Relaxed structures from a DFT study of interstitial K at the extrinsic stacking fault on (111) in Si (Fd-3m)

They can include metastable forms, forms that only their symmetry keeps from distorting, and reference structures, such as a clean host or a free molecule. Many lattices were held, and may come from another functional. Learned potentials proposed many of the starting structures, and made any amorphous part.

A periodic cell with the fault and a point defect at one site (1 K and 240 Si atoms, charge +1), relaxed in r2SCAN:
241
Lattice="11.54 -6.6626 0 0 13.3252 0 0 0 31.4439" pbc="T T T"
Si 9.605 -3.325 2.314
Si 3.848 -0.002 2.326
Si 7.691 0.002 2.325
Si 11.538 -0.003 2.325
Si 1.922 3.334 2.326
Si 5.779 3.337 2.314
Si 9.619 3.332 2.325
Si 3.847 6.66 2.325
Si 7.694 6.665 2.325
Si 11.537 6.661 2.326
Si 1.923 9.982 2.314
Si 5.767 9.994 2.325
Si 7.689 -4.44 3.105
Si 11.527 -4.435 3.087
Si 5.771 -1.111 3.11
Si 9.612 -1.108 3.105
Si 3.858 2.228 3.087
Si 7.696 2.223 3.105
Si 1.923 5.554 3.11
Si 5.773 5.554 3.105
Si 9.615 5.551 3.11
Si -0.001 8.879 3.105
Si 3.846 8.879 3.105
Si 1.923 12.201 3.087
Si 11.51 -4.425 5.434
Si 3.875 2.238 5.433
Si 1.922 12.182 5.434
Si 7.685 -4.437 5.458
Si 5.773 -1.112 5.465
Si 9.609 -1.106 5.458
Si 7.7 2.225 5.458
Si 1.923 5.557 5.465
Si 5.776 5.557 5.458
Si 9.612 5.55 5.465
Si -0.001 8.876 5.458
Si 3.846 8.876 5.458
Si 1.923 1.111 6.089
Si 11.533 -2.21 6.238
Si 5.782 1.112 6.238
Si 11.534 4.431 6.238
Si 3.853 4.453 6.238
Si 9.604 7.774 6.238
Si 3.852 11.094 6.238
Si 7.695 -2.221 6.254
Si 9.616 1.111 6.251
Si 7.691 4.441 6.254
Si 1.923 7.776 6.254
Si 5.769 7.773 6.251
Si 1.923 1.111 8.389
Si 7.701 -2.224 8.611
Si 11.514 -2.186 8.591
Si 5.812 1.116 8.591
Si 9.617 1.111 8.609
Si 7.686 4.438 8.611
Si 11.523 4.404 8.591
Si 3.872 4.476 8.591
Si 1.923 7.783 8.611
Si 5.77 7.774 8.609
Si 9.574 7.779 8.591
Si 3.863 11.066 8.591
Si 3.93 -0.047 9.337
Si 1.923 3.428 9.337
Si 11.457 6.616 9.337
Si 5.787 -3.341 9.403
Si 9.62 -3.333 9.407
Si 7.711 -0.008 9.403
Si 5.766 3.33 9.407
Si 9.599 3.322 9.403
Si -0.001 6.684 9.403
Si 3.847 6.684 9.403
Si 7.675 6.654 9.403
Si 1.923 9.999 9.407
K 1.923 1.112 10.979
Si 9.582 -3.31 11.767
Si 4.036 -0.109 11.836
Si 7.729 0.003 11.759
Si 11.52 0.031 11.759
Si 9.601 3.3 11.759
Si 5.805 3.352 11.766
Si 1.924 3.551 11.837
Si 11.351 6.554 11.837
Si 3.867 6.693 11.759
Si 7.658 6.666 11.759
Si 1.924 9.954 11.767
Si 5.787 9.963 11.759
Si 11.463 -4.396 12.625
Si 5.907 -1.189 12.618
Si 9.631 -1.1 12.57
Si 7.694 2.205 12.57
Si 11.526 2.229 12.57
Si 3.925 2.267 12.625
Si 9.48 5.474 12.618
Si 5.756 5.562 12.57
Si 1.924 5.711 12.618
Si 3.863 8.892 12.57
Si 7.693 8.868 12.57
Si 1.924 12.126 12.624
Si 9.622 -1.108 14.946
Si 7.694 2.218 14.946
Si 11.538 2.224 14.946
Si 5.767 5.554 14.946
Si 3.851 8.887 14.946
Si 7.695 8.88 14.946
Si 11.524 -4.431 14.98
Si 5.793 -1.122 14.979
Si 3.865 2.231 14.98
Si 9.595 5.54 14.979
Si 1.925 5.578 14.979
Si 1.924 12.196 14.98
Si 9.604 -3.323 15.75
Si 3.855 -0.004 15.73
Si 7.707 0.003 15.747
Si 11.532 0.01 15.747
Si 1.924 3.341 15.73
Si 5.784 3.34 15.75
Si 9.614 3.32 15.747
Si 3.856 6.672 15.747
Si 7.682 6.666 15.747
Si 11.533 6.658 15.73
Si 1.924 9.978 15.749
Si 5.775 9.982 15.747
Si 9.611 -3.327 18.095
Si 3.852 -0.002 18.082
Si 7.699 0.002 18.094
Si 11.538 0.003 18.094
Si 1.925 3.336 18.082
Si 5.779 3.336 18.095
Si 9.617 3.327 18.094
Si 3.852 6.666 18.094
Si 7.69 6.664 18.094
Si 11.538 6.661 18.082
Si 1.925 9.986 18.095
Si 5.772 9.989 18.094
Si 9.616 -5.551 18.869
Si 7.69 -2.218 18.878
Si 1.925 1.111 18.858
Si 5.773 1.111 18.869
Si 9.618 1.11 18.883
Si -0.001 4.443 18.869
Si 3.85 4.443 18.869
Si 7.699 4.444 18.878
Si 1.925 7.768 18.878
Si 5.771 7.773 18.883
Si 0.001 11.102 18.869
Si 3.848 11.102 18.869
Si 9.618 -5.553 21.24
Si 3.848 -2.221 21.24
Si 7.693 -2.221 21.247
Si 1.925 1.11 21.232
Si 5.771 1.11 21.24
Si 0.001 4.441 21.24
Si 3.848 4.441 21.24
Si 7.696 4.442 21.247
Si 1.924 7.771 21.247
Si 0.001 11.104 21.24
Si 9.618 1.11 21.251
Si 5.771 7.772 21.251
Si 5.77 -3.331 22.029
Si 9.618 -3.332 22.025
Si 0.003 0 22.021
Si 3.847 0 22.021
Si 7.693 0 22.029
Si 1.925 3.33 22.021
Si 5.771 3.331 22.025
Si 9.619 3.332 22.028
Si 0.001 6.66 22.029
Si 3.848 6.661 22.029
Si 7.696 6.663 22.028
Si 1.925 9.994 22.025
Si 5.769 -3.332 24.377
Si 9.617 -3.333 24.375
Si 0.002 0 24.372
Si 3.846 0 24.372
Si 7.693 -0.001 24.377
Si 1.924 3.329 24.372
Si 5.77 3.33 24.375
Si 9.618 3.331 24.377
Si 0 6.66 24.377
Si 3.847 6.66 24.377
Si 7.695 6.662 24.377
Si 1.924 9.993 24.375
Si 7.694 -4.442 25.154
Si 1.924 -1.111 25.153
Si 5.769 -1.11 25.153
Si 9.616 -1.112 25.154
Si 0.001 2.22 25.153
Si 3.847 2.219 25.153
Si 7.694 2.221 25.154
Si 1.924 5.549 25.153
Si 5.771 5.551 25.154
Si 9.619 5.552 25.153
Si 0.001 8.882 25.154
Si 3.847 8.882 25.155
Si 7.693 -4.442 27.506
Si 1.923 -1.111 27.505
Si 5.768 -1.111 27.504
Si 9.616 -1.111 27.506
Si 0 2.219 27.505
Si 3.846 2.219 27.505
Si 7.693 2.22 27.506
Si 1.923 5.549 27.504
Si 5.77 5.551 27.506
Si 9.618 5.552 27.503
Si 0 8.882 27.506
Si 3.846 8.882 27.506
Si 9.617 -5.553 28.284
Si 7.691 -2.221 28.282
Si 1.923 1.109 28.286
Si 5.77 1.11 28.284
Si 9.617 1.11 28.285
Si 0 4.44 28.284
Si 3.847 4.44 28.284
Si 7.696 4.442 28.282
Si 1.923 7.769 28.282
Si 5.77 7.772 28.286
Si 0 11.103 28.284
Si 3.846 11.103 28.284
Si 9.616 -5.552 30.635
Si 7.688 -2.219 30.633
Si 11.539 -2.222 30.635
Si 1.923 1.11 30.639
Si 5.769 1.11 30.635
Si 9.616 1.11 30.638
Si 3.846 4.441 30.635
Si 7.697 4.443 30.633
Si 1.923 7.768 30.633
Si 5.769 7.772 30.638
Si 0 11.103 30.635
Si 3.845 11.103 30.635
Si 5.768 -3.331 31.417
Si 9.611 -3.329 31.409
Si 3.847 -0.001 31.417
Si 7.692 0.001 31.417
Si 1.923 3.332 31.417
Si 5.774 3.333 31.409
Si 9.617 3.331 31.417
Si -0.001 6.661 31.417
Si 3.846 6.66 31.417
Si 7.694 6.663 31.417
Si 11.538 6.661 31.417
Si 1.923 9.988 31.409

A periodic cell with the fault and a point defect at one site (1 K and 240 Si atoms, charge +1), relaxed in r2SCAN:
241
Lattice="11.54 -6.6626 0 0 13.3252 0 0 0 31.4439" pbc="T T T"
Si 9.613 -3.333 2.336
Si 3.843 -0.002 2.336
Si 7.688 -0.002 2.334
Si 11.536 -0.003 2.336
Si 1.92 3.328 2.336
Si 5.766 3.329 2.336
Si 9.613 3.329 2.336
Si 3.843 6.658 2.335
Si 7.69 6.66 2.336
Si 11.538 6.661 2.334
Si 1.92 9.991 2.336
Si 5.766 9.991 2.336
Si 11.536 -4.444 3.115
Si 5.766 -1.113 3.115
Si 9.611 -1.112 3.113
Si 3.843 2.219 3.117
Si 7.69 2.219 3.115
Si 11.536 2.218 3.115
Si 1.919 5.549 3.115
Si 5.767 5.55 3.115
Si 9.615 5.551 3.113
Si 3.843 8.879 3.113
Si 7.689 8.881 3.115
Si 1.92 12.212 3.115
Si 11.536 -4.443 5.466
Si 5.766 -1.114 5.466
Si 9.609 -1.111 5.464
Si 3.843 2.219 5.469
Si 7.69 2.219 5.467
Si 11.536 2.219 5.467
Si 1.919 5.55 5.467
Si 5.767 5.55 5.467
Si 9.617 5.552 5.464
Si 3.843 8.877 5.464
Si 7.69 8.881 5.467
Si 1.92 12.212 5.466
Si 7.689 -2.224 6.246
Si 11.532 -2.22 6.24
Si 1.919 1.108 6.246
Si 5.767 1.107 6.246
Si 9.613 1.109 6.246
Si 3.843 4.441 6.246
Si 7.695 4.442 6.24
Si 11.538 4.439 6.247
Si 1.919 7.77 6.246
Si 5.767 7.77 6.247
Si 9.613 7.772 6.247
Si 3.843 11.097 6.24
Si 7.688 -2.224 8.599
Si 11.526 -2.217 8.59
Si 1.918 1.107 8.598
Si 5.769 1.107 8.598
Si 9.613 1.111 8.599
Si 3.843 4.442 8.598
Si 7.7 4.445 8.59
Si 11.539 4.439 8.599
Si 1.918 7.769 8.599
Si 5.768 7.769 8.599
Si 9.614 7.773 8.599
Si 3.843 11.09 8.59
Si 9.61 -3.332 9.381
Si 3.843 -0.016 9.36
Si 7.692 -0.003 9.378
Si 11.533 0 9.38
Si 1.908 3.336 9.36
Si 5.778 3.336 9.36
Si 9.616 3.331 9.38
Si 3.843 6.663 9.378
Si 7.693 6.662 9.38
Si 11.535 6.659 9.378
Si 1.92 9.988 9.38
Si 5.767 9.988 9.38
Si 9.607 -3.331 11.733
Si 3.843 -0.035 11.706
Si 7.696 -0.006 11.729
Si 11.531 0.001 11.733
Si 1.892 3.345 11.705
Si 5.795 3.345 11.706
Si 9.619 3.332 11.733
Si 3.843 6.668 11.729
Si 7.695 6.664 11.733
Si 11.53 6.657 11.728
Si 1.919 9.985 11.733
Si 5.767 9.986 11.733
Si 3.843 2.219 12.364
Si 11.526 -4.449 12.512
Si 5.776 -1.119 12.512
Si 9.615 -1.113 12.529
Si 7.701 2.214 12.512
Si 11.536 2.218 12.528
Si 9.612 5.549 12.529
Si 1.919 5.562 12.512
Si 5.768 5.562 12.513
Si 3.843 8.883 12.529
Si 7.689 8.882 12.528
Si 1.91 12.206 12.512
Si 3.843 2.219 14.677
Si 11.493 -4.447 14.884
Si 5.791 -1.148 14.884
Si 9.605 -1.108 14.904
Si 7.733 2.216 14.885
Si 11.537 2.219 14.903
Si 1.901 5.589 14.884
Si 5.785 5.589 14.885
Si 9.621 5.555 14.905
Si 3.843 8.872 14.904
Si 7.689 8.882 14.903
Si 1.895 12.178 14.884
Si 3.843 -0.101 15.636
Si 1.834 3.378 15.636
Si 5.851 3.379 15.635
Si 9.594 -3.323 15.7
Si 0.001 0.001 15.702
Si 7.684 0.001 15.702
Si 11.518 0.009 15.7
Si 9.632 3.339 15.7
Si 3.843 6.655 15.702
Si 7.708 6.672 15.7
Si 1.919 9.971 15.7
Si 5.766 9.971 15.7
K 3.843 2.22 17.266
Si 9.577 -3.335 18.053
Si 3.843 -0.22 18.132
Si 7.724 -0.022 18.059
Si 11.52 0.03 18.053
Si 9.649 3.327 18.054
Si 1.73 3.439 18.132
Si 5.954 3.439 18.132
Si 11.502 6.641 18.059
Si 3.843 6.701 18.059
Si 7.705 6.693 18.054
Si 1.9 9.962 18.053
Si 5.786 9.962 18.053
Si 9.612 -5.538 18.863
Si 7.675 -2.232 18.863
Si 11.399 -2.144 18.912
Si 1.842 1.064 18.919
Si 5.842 1.064 18.918
Si 9.613 1.125 18.864
Si 3.842 4.529 18.918
Si 7.826 4.519 18.911
Si 1.905 7.764 18.863
Si 5.781 7.763 18.863
Si 3.843 10.945 18.912
Si 0.01 11.094 18.863
Si 9.613 -5.551 21.239
Si 7.686 -2.224 21.239
Si 9.613 1.112 21.239
Si 1.917 7.769 21.239
Si 5.769 7.769 21.239
Si 0 11.101 21.239
Si 11.515 -2.21 21.273
Si 1.903 1.099 21.274
Si 5.784 1.099 21.274
Si 3.843 4.46 21.274
Si 7.712 4.452 21.273
Si 3.843 11.078 21.273
Si 9.601 -3.337 22.041
Si 3.844 -0.01 22.026
Si 7.704 -0.01 22.045
Si 11.534 0.01 22.041
Si 1.913 3.334 22.026
Si 5.774 3.334 22.025
Si 9.625 3.326 22.041
Si 3.843 6.677 22.045
Si 7.693 6.673 22.041
Si 11.523 6.653 22.044
Si 1.911 9.983 22.041
Si 5.775 9.984 22.041
Si 9.609 -3.335 24.39
Si 3.843 -0.006 24.379
Si 7.697 -0.006 24.392
Si 11.536 0.003 24.391
Si 1.916 3.332 24.379
Si 5.77 3.331 24.379
Si 9.617 3.328 24.39
Si 3.843 6.669 24.392
Si 7.69 6.665 24.39
Si 11.529 6.657 24.392
Si 1.916 9.989 24.39
Si 5.77 9.989 24.39
Si 11.535 -4.444 25.163
Si 5.768 -1.113 25.163
Si 9.617 -1.115 25.171
Si 3.843 2.219 25.153
Si 7.692 2.218 25.162
Si 11.537 2.219 25.176
Si 9.609 5.548 25.171
Si 1.92 5.552 25.163
Si 5.767 5.552 25.163
Si 3.843 8.886 25.171
Si 7.69 8.882 25.176
Si 1.919 12.212 25.163
Si 11.537 -4.444 27.515
Si 5.766 -1.113 27.515
Si 9.615 -1.113 27.521
Si 3.843 2.219 27.508
Si 7.69 2.219 27.515
Si 11.536 2.219 27.525
Si 1.92 5.55 27.515
Si 5.766 5.55 27.515
Si 9.611 5.549 27.521
Si 3.843 8.883 27.521
Si 7.69 8.881 27.525
Si 1.92 12.213 27.515
Si 7.69 -2.222 28.298
Si 11.538 -2.224 28.298
Si 1.921 1.109 28.293
Si 5.766 1.109 28.293
Si 9.612 1.108 28.298
Si 3.843 4.439 28.293
Si 7.688 4.439 28.298
Si 11.537 4.441 28.298
Si 1.921 7.77 28.299
Si 5.766 7.77 28.298
Si 9.614 7.771 28.298
Si 3.843 11.104 28.298
Si 7.689 -2.222 30.65
Si 11.537 -2.224 30.65
Si 1.921 1.109 30.645
Si 5.765 1.109 30.646
Si 9.612 1.108 30.65
Si 3.843 4.438 30.646
Si 7.689 4.439 30.65
Si 11.537 4.44 30.65
Si 1.92 7.77 30.65
Si 5.766 7.77 30.65
Si 9.614 7.771 30.65
Si 3.843 11.103 30.649
Si 9.613 -3.333 31.428
Si 3.843 -0.001 31.428
Si 7.688 -0.001 31.427
Si 11.536 -0.002 31.428
Si 1.921 3.329 31.428
Si 5.766 3.329 31.428
Si 9.613 3.329 31.428
Si 3.843 6.659 31.428
Si 7.69 6.66 31.428
Si 11.538 6.661 31.427
Si 1.92 9.992 31.428
Si 5.766 9.992 31.428
